Relaxed structures from a DFT study of these cases:
- MoCl5 adsorbed on a full inhibitor layer of butyl(dimethylamino)dimethylsilane (bound by SiMe2(nBu)(NMe2) + H* → SiC6H15* + C2H7N; 2.1 per nm²) on amorphous SiO2 with 4.1 OH per nm²
- the reaction O-H* + MoCl5 → O-MoCl4* + HCl at a full inhibitor layer of butyl(dimethylamino)dimethylsilane (bound by SiMe2(nBu)(NMe2) + H* → SiC6H15* + C2H7N; 2.1 per nm²) on amorphous SiO2 with 4.1 OH per nm²
- the reaction O-[C6H15Si]* + MoCl5 → O-MoCl4* + [C6H15Si]Cl at a full inhibitor layer of butyl(dimethylamino)dimethylsilane (bound by SiMe2(nBu)(NMe2) + H* → SiC6H15* + C2H7N; 2.1 per nm²) on amorphous SiO2 with 4.1 OH per nm²
- MoCl5 adsorbed on a full inhibitor layer of butyl(dimethylamino)dimethylsilane (bound by SiMe2(nBu)(NMe2) + H* → SiC6H15* + C2H7N; 2.1 per nm²), less one molecule per cell, on amorphous SiO2 with 4.1 OH per nm²
- the reaction O-H* + MoCl5 → O-MoCl4* + HCl at a full inhibitor layer of butyl(dimethylamino)dimethylsilane (bound by SiMe2(nBu)(NMe2) + H* → SiC6H15* + C2H7N; 2.1 per nm²), less one molecule per cell, on amorphous SiO2 with 4.1 OH per nm²
- the reaction O-[C6H15Si]* + MoCl5 → O-MoCl4* + [C6H15Si]Cl at a full inhibitor layer of butyl(dimethylamino)dimethylsilane (bound by SiMe2(nBu)(NMe2) + H* → SiC6H15* + C2H7N; 2.1 per nm²), less one molecule per cell, on amorphous SiO2 with 4.1 OH per nm²

They can include metastable forms and reference structures, such as a clean host or a free molecule. Learned potentials proposed many of the starting structures, and made any amorphous part.

A slab (C12Cl5H40MoO60Si31, net moment 1 μB), relaxed in r2SCAN+rVV10 with the first 34 atoms held:
149
Lattice="12.0481 0 0 -0.1842 12.0409 0 0 0 30" pbc="T T F"
H 6.495 8.504 6
H 1.397 2.37 6.221
H 5.891 4.253 6.189
H 11.44 11.547 6.235
O 0.269 11.591 6.618
O 0.771 2.226 6.933
O 8.161 3.645 7.092
H 10.633 4.226 7.212
Si 6.606 3.958 7.436
Si 6.571 8.685 7.449
Si 0.771 0.764 7.654
O 7.192 10.182 7.744
H 2.94 4.14 7.884
Si 9.444 3.98 8.027
O 5.941 2.668 8.148
O 7.549 7.546 8.092
O 5.076 8.57 8.086
O 2.237 0.405 8.21
O 6.488 5.182 8.481
O 9.145 0.083 8.704
O 11.695 0.874 8.784
O 9.067 5.368 8.81
O 3.884 10.753 8.875
O 9.703 2.679 8.951
Si 7.654 6.183 8.968
Si 7.948 10.878 9.001
Si 3.326 0.06 9.346
Si 10.2 1.178 9.301
Si 4.285 9.267 9.312
O 8.806 9.659 9.647
O 2.968 8.441 9.835
O 6.863 11.426 10.101
O 5.329 9.28 10.562
O 2.308 11.819 10.685
Si 3.02 4.293 9.333
O 3.013 5.888 9.479
O 4.475 1.162 9.661
Si 5.37 2.512 9.668
O 4.391 3.744 9.993
O 1.809 3.584 10.147
O 7.315 6.453 10.525
Si 2.846 7.026 10.581
O 6.557 2.618 10.789
O 10.341 1.074 10.898
Si 9.184 9.47 11.218
O 1.401 6.816 11.284
O 11.74 3.248 11.55
O 10.664 10.011 11.474
O 4.128 7.04 11.59
Si 1.31 3.315 11.668
O 9.001 7.962 11.745
Si 7.088 11.49 11.705
Si 10.491 2.309 11.931
O 9.071 3.151 11.854
Si 4.964 8.407 11.922
O 7.981 0.847 12.03
Si 7.606 2.41 12.009
Si 7.657 7.078 11.973
Si 1.999 0.294 12.134
O 8.137 10.335 12.107
O 1.977 1.929 12.219
O 0.302 11.837 12.321
O 6.401 7.97 12.521
O 1.689 4.595 12.618
Si 1.151 6.136 12.742
O 5.834 11.375 12.716
Si 11.424 10.606 12.77
O 3.989 9.269 12.875
O 7.941 5.959 13.081
O 11.686 6.165 13.324
O 0.297 9.379 13.274
O 2.721 11.615 13.268
O 10.773 1.777 13.413
O 7.081 2.749 13.499
H 9.325 3.874 13.613
O 1.927 7.177 13.741
H 5.003 5.615 13.822
O 10.347 11.208 13.838
Si 3.356 10.29 13.968
H 7.84 10.195 14.168
Si 1.137 8.491 14.339
Si 5.935 11.333 14.375
Si 10.297 0.664 14.489
O 9.293 4.225 14.512
Si 8.56 5.676 14.559
O 8.751 0.993 14.802
H 4.833 4.125 14.759
C 4.754 5.214 14.808
O 7.148 10.364 14.818
Si 7.387 1.882 14.878
Si 11.289 6.504 14.902
O 9.695 6.785 14.924
O 2.276 9.496 14.894
O 4.543 10.751 14.941
O 6.212 0.778 14.974
H 1.976 3.884 14.994
H 3.709 5.468 15.005
H 0.907 2.525 15.25
H 5.852 8.25 15.315
O 0.033 7.88 15.355
H 3.355 1.999 15.614
O 7.443 5.634 15.704
O 11.253 0.827 15.769
C 1.576 3.22 15.769
O 11.74 5.315 15.841
Si 5.849 5.925 16.135
O 7.281 2.784 16.197
H 7.633 3.682 16.172
C 5.628 7.762 16.264
C 2.742 2.452 16.405
H 4.599 8.017 16.535
H 11.01 0.514 16.65
H 1.662 0.65 16.855
H 3.408 3.151 16.926
Si 0.538 4.325 16.863
Cl 9.359 9.888 16.882
H 6.291 8.204 17.012
H 4.107 0.14 17.168
H 10.6 2.929 17.266
H 2.305 6.007 17.288
C 2.323 1.354 17.375
H 5.584 4.005 17.638
C 5.508 5.09 17.767
C 11.291 3.488 17.9
H 4.444 5.29 17.944
C 1.625 5.42 17.913
C 3.521 0.616 17.958
H 1.725 1.784 18.187
H 8.305 5.387 18.185
Cl 0.937 9.441 18.153
Cl 10.49 7.298 18.317
H 10.714 4.242 18.441
H 4.184 1.305 18.488
H 1.018 6.118 18.495
Mo 10.814 9.555 18.542
H 11.714 2.799 18.633
H 2.23 4.839 18.613
H 3.029 11.882 18.663
Cl 10.89 11.874 18.832
H 7.713 3.896 18.891
C 7.739 4.983 19.032
C 6.312 5.524 19
H 6.34 6.618 19.074
H 5.797 5.179 19.904
C 8.445 5.319 20.338
H 9.469 4.941 20.356
H 8.49 6.4 20.494
Cl 10.015 9.418 20.63
H 7.915 4.883 21.188

A slab (C12Cl5H40MoO60Si31, net moment 1 μB), relaxed in r2SCAN+rVV10 with the first 34 atoms held:
149
Lattice="12.0481 0 0 -0.1842 12.0409 0 0 0 30" pbc="T T F"
H 6.495 8.504 6
H 1.397 2.37 6.221
H 5.891 4.253 6.189
H 11.44 11.547 6.235
O 0.269 11.591 6.618
O 0.771 2.226 6.933
O 8.161 3.645 7.092
H 10.633 4.226 7.212
Si 6.606 3.958 7.436
Si 6.571 8.685 7.449
Si 0.771 0.764 7.654
O 7.192 10.182 7.744
H 2.94 4.14 7.884
Si 9.444 3.98 8.027
O 5.941 2.668 8.148
O 7.549 7.546 8.092
O 5.076 8.57 8.086
O 2.237 0.405 8.21
O 6.488 5.182 8.481
O 9.145 0.083 8.704
O 11.695 0.874 8.784
O 9.067 5.368 8.81
O 3.884 10.753 8.875
O 9.703 2.679 8.951
Si 7.654 6.183 8.968
Si 7.948 10.878 9.001
Si 3.326 0.06 9.346
Si 10.2 1.178 9.301
Si 4.285 9.267 9.312
O 8.806 9.659 9.647
O 2.968 8.441 9.835
O 6.863 11.426 10.101
O 5.329 9.28 10.562
O 2.308 11.819 10.685
Si 3.008 4.295 9.329
O 2.998 5.89 9.476
O 4.468 1.164 9.658
Si 5.36 2.515 9.664
O 4.377 3.746 9.988
O 1.794 3.587 10.139
O 7.316 6.448 10.524
Si 2.845 7.026 10.581
O 6.528 2.615 10.791
O 10.356 1.105 10.902
Si 9.183 9.471 11.221
O 1.403 6.814 11.297
O 10.663 10.008 11.502
O 11.722 3.3 11.552
O 4.129 7.033 11.587
Si 1.289 3.323 11.658
O 9.004 7.96 11.746
Si 7.098 11.501 11.706
O 9.032 3.178 11.75
Si 10.447 2.377 11.916
Si 4.971 8.398 11.914
O 7.97 0.865 12.04
Si 7.603 2.437 11.993
Si 7.664 7.067 11.97
Si 1.996 0.295 12.129
O 8.151 10.35 12.107
O 1.944 1.928 12.205
O 0.314 11.814 12.354
O 6.411 7.966 12.506
O 1.711 4.588 12.617
O 5.854 11.354 12.73
Si 1.184 6.13 12.757
O 3.981 9.27 12.847
Si 11.411 10.605 12.802
O 7.947 5.937 13.073
O 0.252 9.363 13.338
O 2.745 11.631 13.259
O 10.744 1.827 13.395
O 11.731 6.124 13.38
O 7.072 2.778 13.483
O 1.951 7.196 13.737
Si 3.378 10.296 13.94
O 10.347 11.235 13.876
H 4.001 3.81 14.165
H 7.934 10.277 14.323
Si 1.154 8.489 14.359
Si 5.96 11.326 14.386
Si 10.298 0.717 14.474
O 9.32 4.229 14.505
Si 8.587 5.681 14.536
H 2.963 2.488 14.678
H 4.767 6.56 14.668
O 8.756 1.036 14.821
Si 7.38 1.916 14.854
Si 11.284 6.529 14.912
O 9.695 6.84 14.871
H 5.591 8.116 14.898
O 2.289 9.519 14.887
O 7.144 10.339 14.872
O 4.562 10.73 14.932
O 6.229 0.78 14.961
C 3.555 3.332 15.041
H 10.084 4.122 15.087
H 1.845 4.624 15.226
C 5.119 7.278 15.413
O 0.094 7.836 15.405
H 4.367 2.926 15.652
O 7.456 5.657 15.682
O 11.253 0.919 15.764
C 2.693 4.303 15.836
O 11.572 5.291 15.902
H 4.248 7.667 15.944
H 7.347 3.805 16.034
H 3.265 5.209 16.063
O 7.251 2.848 16.155
H 11.433 0.163 16.337
Cl 2.481 0.324 16.495
Si 6.344 6.532 16.589
H 1.514 2.866 16.918
H 7.822 8.5 16.863
C 2.173 3.714 17.143
H 5.201 4.455 17.081
H 10.989 2.691 17.407
C 7.236 7.862 17.53
H 9.598 3.745 17.637
Si 11.697 5.061 17.561
Cl -0.023 10.431 17.613
H 3.022 3.301 17.701
C 5.577 5.263 17.719
C 10.638 3.582 17.934
C 1.431 4.742 18.01
H 1.987 5.687 18.013
Cl 2.529 8.539 18.026
H 6.507 8.506 18.031
Mo 2.273 10.766 18.025
H 10.041 6.821 18.084
H 4.69 5.691 18.205
H 11.68 7.464 18.167
H 7.485 4.418 18.316
H 7.898 7.454 18.295
C 11.062 6.595 18.402
Cl 4.517 11.034 18.421
H 5.733 2.683 18.613
C 6.517 4.665 18.77
H 10.64 3.363 19.005
H 1.414 4.41 19.057
C 5.958 3.4 19.41
H 6.731 5.409 19.547
H 11.049 6.472 19.488
H 7.858 2.502 19.916
H 5.004 3.635 19.898
Cl 1.781 11.577 20.039
C 6.919 2.769 20.407
H 6.504 1.861 20.846
H 7.154 3.459 21.221

A slab (C12Cl5H40MoO60Si31, net moment 1 μB), relaxed in r2SCAN+rVV10 with the first 34 atoms held:
149
Lattice="12.0481 0 0 -0.1842 12.0409 0 0 0 30" pbc="T T F"
H 6.495 8.504 6
H 1.397 2.37 6.221
H 5.891 4.253 6.189
H 11.44 11.547 6.235
O 0.269 11.591 6.618
O 0.771 2.226 6.933
O 8.161 3.645 7.092
H 10.633 4.226 7.212
Si 6.606 3.958 7.436
Si 6.571 8.685 7.449
Si 0.771 0.764 7.654
O 7.192 10.182 7.744
H 2.94 4.14 7.884
Si 9.444 3.98 8.027
O 5.941 2.668 8.148
O 7.549 7.546 8.092
O 5.076 8.57 8.086
O 2.237 0.405 8.21
O 6.488 5.182 8.481
O 9.145 0.083 8.704
O 11.695 0.874 8.784
O 9.067 5.368 8.81
O 3.884 10.753 8.875
O 9.703 2.679 8.951
Si 7.654 6.183 8.968
Si 7.948 10.878 9.001
Si 3.326 0.06 9.346
Si 10.2 1.178 9.301
Si 4.285 9.267 9.312
O 8.806 9.659 9.647
O 2.968 8.441 9.835
O 6.863 11.426 10.101
O 5.329 9.28 10.562
O 2.308 11.819 10.685
Si 3.01 4.296 9.329
O 3.002 5.891 9.477
O 4.469 1.163 9.657
Si 5.36 2.514 9.664
O 4.378 3.746 9.988
O 1.795 3.589 10.137
O 7.316 6.45 10.523
Si 2.846 7.027 10.582
O 6.526 2.611 10.794
O 10.355 1.107 10.901
Si 9.18 9.471 11.221
O 1.403 6.813 11.296
O 11.719 3.307 11.543
O 10.656 10.017 11.502
O 4.127 7.037 11.592
O 9.029 3.18 11.75
Si 1.287 3.324 11.654
O 9.003 7.96 11.747
Si 7.097 11.501 11.705
Si 10.447 2.382 11.91
Si 4.971 8.401 11.917
O 7.975 0.862 12.041
Si 7.603 2.434 11.994
Si 7.664 7.065 11.97
Si 1.995 0.296 12.13
O 8.145 10.346 12.109
O 1.938 1.928 12.202
O 0.315 11.81 12.352
O 6.41 7.963 12.509
O 1.709 4.587 12.618
O 5.85 11.361 12.725
Si 1.179 6.127 12.754
Si 11.41 10.606 12.803
O 3.988 9.276 12.854
O 7.953 5.93 13.065
O 0.236 9.353 13.334
O 2.743 11.636 13.262
O 10.748 1.834 13.388
O 11.719 6.123 13.364
O 7.074 2.769 13.486
O 1.943 7.189 13.74
Si 3.369 10.298 13.946
O 10.353 11.242 13.882
H 3.773 3.113 14.127
H 7.909 10.24 14.29
Si 1.147 8.487 14.357
Si 5.956 11.319 14.379
Si 10.309 0.728 14.47
O 9.306 4.215 14.518
Si 8.575 5.668 14.535
H 4.672 6.563 14.702
O 8.768 1.035 14.832
Si 7.388 1.909 14.857
Si 11.281 6.518 14.901
O 9.688 6.818 14.884
H 5.531 8.103 14.899
O 2.274 9.523 14.875
O 7.135 10.321 14.858
O 4.555 10.742 14.936
O 6.244 0.766 14.97
H 2.936 1.866 15.045
C 3.46 2.823 15.132
H 10.084 4.118 15.083
H 1.662 4.006 15.183
C 5.065 7.274 15.433
O 0.079 7.83 15.396
O 11.286 0.958 15.741
H 4.363 2.652 15.725
O 7.422 5.646 15.659
C 2.572 3.877 15.774
H 3.084 4.848 15.764
O 11.592 5.276 15.878
H 7.338 3.795 16.036
H 4.22 7.679 15.998
O 7.244 2.838 16.158
H 11.319 0.293 16.436
Si 6.304 6.504 16.575
H 7.755 8.481 16.866
H 5.144 4.426 17.024
H 1.572 2.633 17.214
C 2.199 3.535 17.213
Cl 3.374 0.056 17.41
H 10.902 2.713 17.367
Si 11.754 5.032 17.532
C 7.219 7.804 17.536
Cl -0.152 10.262 17.473
H 9.591 3.85 17.68
C 5.517 5.225 17.677
H 3.114 3.271 17.757
H 2.06 5.607 17.815
C 10.63 3.61 17.927
C 1.489 4.678 17.95
H 10.212 6.894 18.079
H 6.514 8.408 18.114
H 4.627 5.658 18.151
H 7.933 7.365 18.236
H 11.896 7.412 18.182
Cl 2.588 8.897 18.218
H 7.408 4.362 18.304
C 11.212 6.589 18.397
H 5.649 2.638 18.582
Mo 1.694 10.997 18.56
C 6.436 4.618 18.742
H 10.663 3.365 18.992
H 1.498 4.488 19.031
Cl 0.633 0.811 19.132
C 5.861 3.359 19.379
H 6.643 5.362 19.52
H 11.185 6.446 19.48
H 4.899 3.599 19.848
H 7.749 2.456 19.925
C 6.804 2.735 20.398
H 6.378 1.836 20.847
Cl 2.066 10.696 20.755
H 7.031 3.436 21.205

A slab (C12H40O60Si31), relaxed in r2SCAN+rVV10 with the first 34 atoms held:
143
Lattice="12.0481 0 0 -0.1842 12.0409 0 0 0 30" pbc="T T F"
H 6.495 8.504 6
H 1.397 2.37 6.221
H 5.891 4.253 6.189
H 11.44 11.547 6.235
O 0.269 11.591 6.618
O 0.771 2.226 6.933
O 8.161 3.645 7.092
H 10.633 4.226 7.212
Si 6.606 3.958 7.436
Si 6.571 8.685 7.449
Si 0.771 0.764 7.654
O 7.192 10.182 7.744
H 2.94 4.14 7.884
Si 9.444 3.98 8.027
O 5.941 2.668 8.148
O 7.549 7.546 8.092
O 5.076 8.57 8.086
O 2.237 0.405 8.21
O 6.488 5.182 8.481
O 9.145 0.083 8.704
O 11.695 0.874 8.784
O 9.067 5.368 8.81
O 3.884 10.753 8.875
O 9.703 2.679 8.951
Si 7.654 6.183 8.968
Si 7.948 10.878 9.001
Si 3.326 0.06 9.346
Si 10.2 1.178 9.301
Si 4.285 9.267 9.312
O 8.806 9.659 9.647
O 2.968 8.441 9.835
O 6.863 11.426 10.101
O 5.329 9.28 10.562
O 2.308 11.819 10.685
Si 3.014 4.298 9.331
O 3.016 5.893 9.474
O 4.47 1.163 9.659
Si 5.362 2.513 9.664
O 4.381 3.743 9.99
O 1.8 3.603 10.152
O 7.313 6.455 10.522
Si 2.852 7.026 10.582
O 6.533 2.61 10.79
O 10.354 1.1 10.901
Si 9.18 9.471 11.219
O 1.412 6.8 11.297
O 10.66 10.016 11.488
O 11.726 3.293 11.555
O 4.13 7.04 11.595
Si 1.293 3.324 11.668
O 9.003 7.962 11.749
Si 7.095 11.501 11.706
O 9.037 3.173 11.756
Si 10.452 2.369 11.918
Si 4.972 8.406 11.921
Si 7.606 2.435 11.995
Si 7.663 7.068 11.969
Si 2.001 0.297 12.13
O 7.97 0.862 12.05
O 8.15 10.35 12.109
O 1.953 1.93 12.211
O 0.315 11.821 12.345
O 6.411 7.967 12.513
O 1.704 4.581 12.645
O 5.846 11.354 12.723
Si 1.18 6.125 12.759
Si 11.418 10.605 12.783
O 3.989 9.277 12.863
O 7.953 5.929 13.059
O 0.259 9.359 13.306
O 2.736 11.63 13.264
O 10.751 1.81 13.393
O 11.716 6.143 13.358
O 7.076 2.783 13.483
O 1.943 7.185 13.747
O 10.371 11.232 13.875
Si 3.371 10.3 13.957
Si 1.15 8.492 14.346
H 7.888 10.216 14.263
H 3.523 2.426 14.423
Si 5.953 11.323 14.38
Si 10.296 0.706 14.478
O 9.31 4.225 14.519
Si 8.574 5.677 14.531
H 4.633 6.472 14.734
O 8.773 1.064 14.845
Si 7.385 1.923 14.855
Si 11.276 6.539 14.894
O 9.683 6.832 14.876
H 5.432 8.049 14.88
O 2.273 9.522 14.882
O 7.135 10.327 14.854
O 4.553 10.752 14.943
O 6.25 0.774 14.952
H 10.079 4.129 15.095
H 1.489 3.546 15.4
C 5.012 7.213 15.442
O 0.07 7.858 15.387
C 3.315 2.396 15.494
H 2.831 1.438 15.71
H 2.929 4.509 15.651
O 7.421 5.661 15.653
O 11.175 0.863 15.833
H 11.945 0.304 15.942
C 2.446 3.565 15.935
O 11.597 5.299 15.871
H 4.273 2.396 16.019
H 7.32 3.812 16.03
H 4.164 7.598 16.015
O 7.232 2.854 16.154
Si 6.308 6.521 16.572
H 7.731 8.53 16.759
H 5.198 4.435 17.133
H 11.082 2.677 17.391
C 2.204 3.568 17.441
Si 11.755 5.065 17.527
C 7.203 7.882 17.461
H 2.059 5.723 17.606
H 1.619 2.682 17.716
H 9.688 3.715 17.666
C 5.6 5.256 17.742
H 3.17 3.457 17.946
C 10.74 3.564 17.926
C 1.509 4.837 17.953
H 10.062 6.79 18.032
H 6.487 8.509 18
H 7.919 7.498 18.189
H 11.685 7.463 18.178
H 7.541 4.434 18.252
H 4.736 5.687 18.263
C 11.078 6.578 18.376
H 5.818 2.705 18.737
C 6.602 4.695 18.756
H 10.779 3.346 18.997
H 1.562 4.873 19.049
C 6.098 3.455 19.484
H 6.86 5.47 19.487
H 11.035 6.432 19.458
H 8.037 2.583 19.876
H 5.184 3.707 20.035
C 7.14 2.873 20.429
H 6.768 1.988 20.947
H 7.438 3.603 21.186

A slab (C12H40O60Si31), relaxed in r2SCAN+rVV10 with the first 34 atoms held:
143
Lattice="12.0481 0 0 -0.1842 12.0409 0 0 0 30" pbc="T T F"
H 6.495 8.504 6
H 1.397 2.37 6.221
H 5.891 4.253 6.189
H 11.44 11.547 6.235
O 0.269 11.591 6.618
O 0.771 2.226 6.933
O 8.161 3.645 7.092
H 10.633 4.226 7.212
Si 6.606 3.958 7.436
Si 6.571 8.685 7.449
Si 0.771 0.764 7.654
O 7.192 10.182 7.744
H 2.94 4.14 7.884
Si 9.444 3.98 8.027
O 5.941 2.668 8.148
O 7.549 7.546 8.092
O 5.076 8.57 8.086
O 2.237 0.405 8.21
O 6.488 5.182 8.481
O 9.145 0.083 8.704
O 11.695 0.874 8.784
O 9.067 5.368 8.81
O 3.884 10.753 8.875
O 9.703 2.679 8.951
Si 7.654 6.183 8.968
Si 7.948 10.878 9.001
Si 3.326 0.06 9.346
Si 10.2 1.178 9.301
Si 4.285 9.267 9.312
O 8.806 9.659 9.647
O 2.968 8.441 9.835
O 6.863 11.426 10.101
O 5.329 9.28 10.562
O 2.308 11.819 10.685
Si 3.017 4.299 9.333
O 3.011 5.893 9.484
O 4.474 1.162 9.662
Si 5.367 2.513 9.666
O 4.386 3.743 9.992
O 1.803 3.598 10.149
O 7.322 6.455 10.526
Si 2.846 7.029 10.591
O 6.558 2.62 10.781
O 10.342 1.079 10.899
Si 9.189 9.478 11.217
O 1.406 6.809 11.306
O 10.664 10.034 11.477
O 11.737 3.258 11.552
O 4.129 7.042 11.597
Si 1.307 3.323 11.669
O 9.012 7.969 11.741
Si 7.092 11.489 11.707
Si 10.489 2.315 11.932
O 9.067 3.153 11.857
Si 4.967 8.409 11.923
O 7.976 0.85 12.032
Si 7.601 2.413 12.006
Si 7.665 7.088 11.97
Si 2.007 0.301 12.132
O 8.152 10.346 12.111
O 1.976 1.934 12.207
O 0.311 11.848 12.334
O 6.411 7.983 12.51
O 1.695 4.588 12.636
O 5.849 11.354 12.727
Si 1.162 6.129 12.769
Si 11.433 10.615 12.773
O 3.983 9.278 12.862
O 7.958 5.977 13.083
O 0.305 9.38 13.255
O 2.734 11.63 13.268
O 10.779 1.782 13.413
O 11.7 6.142 13.368
O 7.06 2.758 13.486
H 9.327 3.89 13.613
O 1.931 7.184 13.759
O 10.385 11.222 13.876
Si 3.366 10.297 13.962
H 3.715 2.881 14.07
Si 1.142 8.505 14.338
H 7.885 10.197 14.251
Si 5.954 11.309 14.386
Si 10.293 0.685 14.503
O 9.294 4.24 14.512
Si 8.57 5.691 14.56
O 8.76 1.053 14.812
Si 7.37 1.907 14.873
Si 11.297 6.531 14.928
O 9.699 6.802 14.945
H 5.51 8.007 14.947
O 2.269 9.524 14.886
O 7.14 10.315 14.85
O 4.551 10.742 14.944
O 6.244 0.754 14.971
H 1.402 2.695 15.07
C 3.567 2.659 15.129
H 4.556 6.515 15.062
H 3.662 1.579 15.261
H 2.133 4.235 15.437
O 0.026 7.921 15.353
C 2.221 3.161 15.632
C 5.082 7.28 15.641
H 4.389 3.119 15.684
O 7.429 5.645 15.687
O 11.114 0.823 15.887
O 11.771 5.379 15.92
H 11.907 0.301 16.016
H 7.362 3.791 16.06
O 7.215 2.839 16.164
H 4.347 7.807 16.255
Si 6.432 6.556 16.689
H 7.86 8.571 16.731
C 2.028 2.892 17.121
H 2.545 5.998 17.057
H 11.912 2.762 17.186
H 2.174 1.82 17.306
H 5.266 4.534 17.383
Si 0.253 5.14 17.481
C 7.468 7.878 17.478
C 0.665 3.333 17.669
H 2.831 3.394 17.675
H 1.507 7.273 17.708
C 1.753 6.211 17.779
C 5.78 5.333 17.933
H 8.309 7.447 18.025
H 7.697 4.365 18.226
H 6.872 8.463 18.184
H 10.013 5.028 18.416
H 5.007 5.817 18.543
H 10.634 6.683 18.455
C 10.903 5.634 18.608
H 0.602 3.092 18.737
C 6.857 4.719 18.834
H 2.16 6.027 18.777
H 5.931 2.797 18.99
H 7.269 5.489 19.497
C 6.353 3.547 19.667
H 11.169 5.511 19.661
H 8.256 2.538 19.871
H 5.532 3.886 20.309
C 7.455 2.919 20.509
H 7.082 2.086 21.108
H 7.894 3.651 21.192

A slab (C12Cl5H40MoO60Si31, net moment 1 μB), relaxed in r2SCAN+rVV10 with the first 34 atoms held:
149
Lattice="12.0481 0 0 -0.1842 12.0409 0 0 0 30" pbc="T T F"
H 6.495 8.504 6
H 1.397 2.37 6.221
H 5.891 4.253 6.189
H 11.44 11.547 6.236
O 0.269 11.591 6.618
O 0.771 2.226 6.933
O 8.161 3.645 7.092
H 10.633 4.226 7.212
Si 6.606 3.958 7.436
Si 6.571 8.685 7.449
Si 0.771 0.764 7.654
O 7.192 10.182 7.744
H 2.94 4.14 7.884
Si 9.444 3.98 8.027
O 5.941 2.668 8.148
O 7.549 7.546 8.092
O 5.076 8.57 8.086
O 2.237 0.405 8.21
O 6.488 5.182 8.481
O 9.145 0.083 8.704
O 11.695 0.874 8.784
O 9.067 5.368 8.81
O 3.884 10.753 8.875
O 9.703 2.679 8.951
Si 7.654 6.183 8.968
Si 7.948 10.878 9.001
Si 3.326 0.06 9.346
Si 10.2 1.178 9.301
Si 4.285 9.267 9.312
O 8.806 9.659 9.647
O 2.968 8.441 9.835
O 6.863 11.426 10.101
O 5.329 9.28 10.562
O 2.308 11.819 10.685
Si 3.018 4.298 9.331
O 3.006 5.89 9.486
O 4.474 1.162 9.662
Si 5.365 2.514 9.661
O 4.388 3.745 9.994
O 1.806 3.579 10.134
O 7.325 6.451 10.528
Si 2.841 7.029 10.59
O 6.57 2.623 10.758
O 10.344 1.082 10.903
Si 9.184 9.474 11.22
O 1.394 6.813 11.293
O 11.748 3.258 11.549
O 10.656 10.037 11.485
O 4.125 7.042 11.596
Si 1.321 3.32 11.66
O 9.006 7.966 11.747
Si 7.087 11.49 11.706
Si 10.5 2.323 11.927
O 9.075 3.151 11.857
Si 4.962 8.41 11.924
O 7.972 0.854 12.032
Si 7.602 2.419 11.986
Si 7.66 7.081 11.976
Si 2.009 0.3 12.134
O 8.146 10.345 12.111
O 1.984 1.933 12.209
O 0.305 11.859 12.328
O 6.408 7.984 12.509
O 1.71 4.595 12.606
O 5.841 11.356 12.721
Si 1.158 6.128 12.756
Si 11.433 10.623 12.774
O 3.983 9.281 12.861
O 7.937 5.966 13.09
O 0.302 9.396 13.264
O 2.73 11.624 13.27
O 10.794 1.804 13.426
O 11.698 6.107 13.358
O 7.033 2.784 13.451
H 9.332 3.89 13.591
O 1.924 7.188 13.74
H 3.884 3.389 13.85
O 10.362 11.248 13.858
Si 3.36 10.292 13.969
H 7.838 10.154 14.195
Si 1.137 8.504 14.338
Si 10.234 0.697 14.448
Si 5.94 11.318 14.382
O 9.263 4.202 14.503
Si 8.559 5.664 14.564
O 8.716 1.082 14.773
Si 7.32 1.935 14.832
O 7.162 10.371 14.846
O 6.208 0.778 14.941
C 3.835 3.188 14.922
Si 11.291 6.51 14.917
O 9.692 6.774 14.921
H 5.577 7.971 14.909
O 2.273 9.508 14.887
O 4.55 10.739 14.944
H 1.69 2.952 14.993
H 4.076 2.135 15.082
H 4.571 6.535 15.175
H 2.241 4.578 15.317
O 0.014 7.899 15.322
H 4.621 3.775 15.407
C 2.474 3.524 15.507
O 7.436 5.601 15.712
C 5.154 7.315 15.672
O 11.027 0.782 15.898
O 11.76 5.379 15.934
O 7.154 2.854 16.137
H 7.323 3.813 16.081
H 4.473 7.918 16.278
H 7.99 8.611 16.553
Si 6.526 6.616 16.713
H 2.51 6.398 16.833
C 2.397 3.24 17.001
H 0.273 2.874 17.103
H 2.685 2.198 17.178
Cl 11.176 10.116 17.195
C 7.646 7.95 17.35
H 6.196 2.042 17.522
H 3.153 3.842 17.52
Si 0.383 5.258 17.462
Mo 10.637 0.24 17.599
C 1.014 3.509 17.601
C 1.78 6.485 17.641
H 5.245 4.755 17.699
H 1.411 7.513 17.66
H 8.525 7.538 17.85
C 5.88 5.556 18.098
H 7.111 8.57 18.074
Cl 8.445 11.422 18.092
Cl 5.495 1.325 18.348
Cl 9.792 2.296 18.252
H 7.502 4.181 18.507
H 10.189 5.065 18.494
H 2.31 6.303 18.58
H 10.808 6.723 18.587
H 0.996 3.214 18.655
C 11.08 5.667 18.675
H 5.201 6.199 18.678
C 6.941 4.963 19.032
Cl 0.137 0.387 19.222
H 7.678 5.727 19.307
H 11.396 5.489 19.706
H 5.55 3.676 20.04
C 6.349 4.373 20.309
H 7.816 2.812 20.607
H 5.882 5.179 20.886
C 7.39 3.656 21.155
H 8.212 4.325 21.424
H 6.959 3.268 22.08
